Relaxed surfaces of BaGa2 (P6/mmm)

Miller indices refer to the conventional cell with roughly a = 4.4 Å, c = 5.1 Å. A slab's termination, or an adsorbate's site, needn't be the most stable one. Unless it was free, the lattice is the bulk crystal's, which may come from another functional.

A (10-11) slab (5 Ba and 10 Ga atoms), relaxed in r2SCAN+rVV10:
15
Lattice="4.39 0 0 2.195 6.3626 0 0 0 29.0102" pbc="T T F"
Ga 2.195 1.356 8.241
Ba 4.39 4.111 8.311
Ga 4.39 0.434 8.831
Ga 2.195 5.289 10.896
Ba 2.195 1.804 11.527
Ga 4.39 4.605 11.952
Ga 4.39 3.118 13.987
Ba 2.195 5.91 14.505
Ga 2.195 2.339 15.023
Ga 2.195 0.852 17.059
Ba 4.39 3.654 17.483
Ga 4.39 0.169 18.114
Ga 2.195 5.024 20.179
Ba 2.195 1.347 20.699
Ga 4.39 4.101 20.769

A (0001) slab (6 Ba and 12 Ga atoms), relaxed in r2SCAN+rVV10:
18
Lattice="4.39 0 0 0 7.6037 0 0 0 31.1055" pbc="T T F"
Ba 0 0 8.312
Ga 2.195 1.313 10.448
Ga 2.195 6.29 10.448
Ga 0 2.56 10.466
Ga 0 5.044 10.466
Ba 0 0 13.031
Ba 2.195 3.802 12.998
Ga 2.195 1.268 15.551
Ga 0 2.534 15.555
Ga 0 5.07 15.555
Ga 2.195 6.336 15.551
Ba 0 0 18.108
Ba 2.195 3.802 18.074
Ga 2.195 1.242 20.639
Ga 2.195 6.362 20.639
Ga 0 2.488 20.657
Ga 0 5.115 20.657
Ba 2.195 3.802 22.793

A (11-22) slab (18 Ba and 36 Ga atoms), relaxed in r2SCAN+rVV10:
54
Lattice="6.7306 0 0 0 15.2074 0 0 0 30.7745" pbc="T T F"
Ba 0.07 0.105 7.827
Ga 3.583 1.356 7.978
Ga 3.284 14.152 8.266
Ba 5.364 3.881 9.442
Ga 1.966 2.462 9.53
Ba 5.308 11.381 9.494
Ga 1.814 12.637 9.467
Ga 2.021 4.917 9.874
Ga 1.987 10.23 9.865
Ga 0.421 1.307 11.196
Ga 0.492 6.334 11.235
Ba 3.864 7.605 11.155
Ga 0.448 8.826 11.187
Ga 0.437 13.967 11.158
Ba 3.854 0.035 11.361
Ga 5.767 10.144 12.835
Ga 5.797 2.549 12.898
Ga 5.758 5.056 12.865
Ba 2.449 11.435 12.932
Ga 5.8 12.671 12.871
Ba 2.455 3.776 12.978
Ga 4.352 6.343 14.534
Ba 0.996 7.594 14.533
Ga 4.356 8.864 14.519
Ba 0.988 0.01 14.573
Ga 4.387 1.273 14.598
Ga 4.391 13.939 14.57
Ba 6.311 3.812 16.242
Ga 2.955 5.063 16.24
Ga 2.92 10.132 16.177
Ba 6.318 11.395 16.201
Ga 2.916 12.674 16.204
Ga 2.951 2.542 16.256
Ba 4.851 7.63 17.797
Ba 4.858 15.178 17.842
Ga 1.54 1.262 17.94
Ga 1.549 6.35 17.91
Ga 1.509 8.857 17.877
Ga 1.507 13.942 17.904
Ba 3.453 11.371 19.414
Ga 0.084 5.072 19.539
Ga 0.128 2.58 19.588
Ba 3.443 3.801 19.619
Ga 0.155 10.098 19.578
Ga 0.139 12.646 19.617
Ga 5.32 1.176 20.91
Ga 5.285 6.489 20.9
Ga 5.341 8.943 21.244
Ba 1.999 0.025 21.28
Ba 1.943 7.524 21.333
Ga 5.493 13.976 21.308
Ga 4.022 12.461 22.509
Ga 3.723 10.05 22.796
Ba 0.506 11.301 22.948

A (10-12) slab (14 Ba and 28 Ga atoms), relaxed in r2SCAN+rVV10:
42
Lattice="8.78 0 0 0 9.1567 0 0 0 30.628" pbc="T T F"
Ba 0.001 0.465 8.044
Ga 0 3.893 8.839
Ga 4.389 2.986 8.859
Ga 2.08 2.601 9.412
Ga 6.699 2.601 9.407
Ba 2.254 6.042 10.042
Ba 6.528 6.043 10.048
Ga 2.264 0.364 10.622
Ga 6.512 0.366 10.616
Ga 0 8.45 11.289
Ga 4.388 8.477 11.442
Ba 0 2.846 12.221
Ba 4.388 2.845 12.266
Ga 0 6.365 12.771
Ga 4.39 6.376 12.866
Ga 2.191 5.327 13.536
Ga 6.588 5.328 13.548
Ba 2.175 8.835 14.246
Ba 6.605 8.837 14.229
Ga 2.187 3.219 14.965
Ga 6.594 3.216 14.967
Ga 0.008 2.152 15.663
Ga 4.381 2.154 15.661
Ba 0.02 5.693 16.382
Ba 4.37 5.69 16.398
Ga 0.004 0.044 17.092
Ga 4.387 0.043 17.08
Ga 6.585 8.152 17.762
Ga 2.195 8.163 17.856
Ba 2.195 2.524 18.407
Ba 6.587 2.525 18.362
Ga 6.587 6.05 19.186
Ga 2.195 6.078 19.339
Ga 4.463 5.005 20.012
Ga 8.711 5.007 20.006
Ba 4.447 8.485 20.579
Ba 8.721 8.485 20.586
Ga 0.115 2.77 21.216
Ga 4.276 2.77 21.221
Ga 2.195 1.478 21.789
Ga 6.586 2.385 21.769
Ba 2.194 4.906 22.584
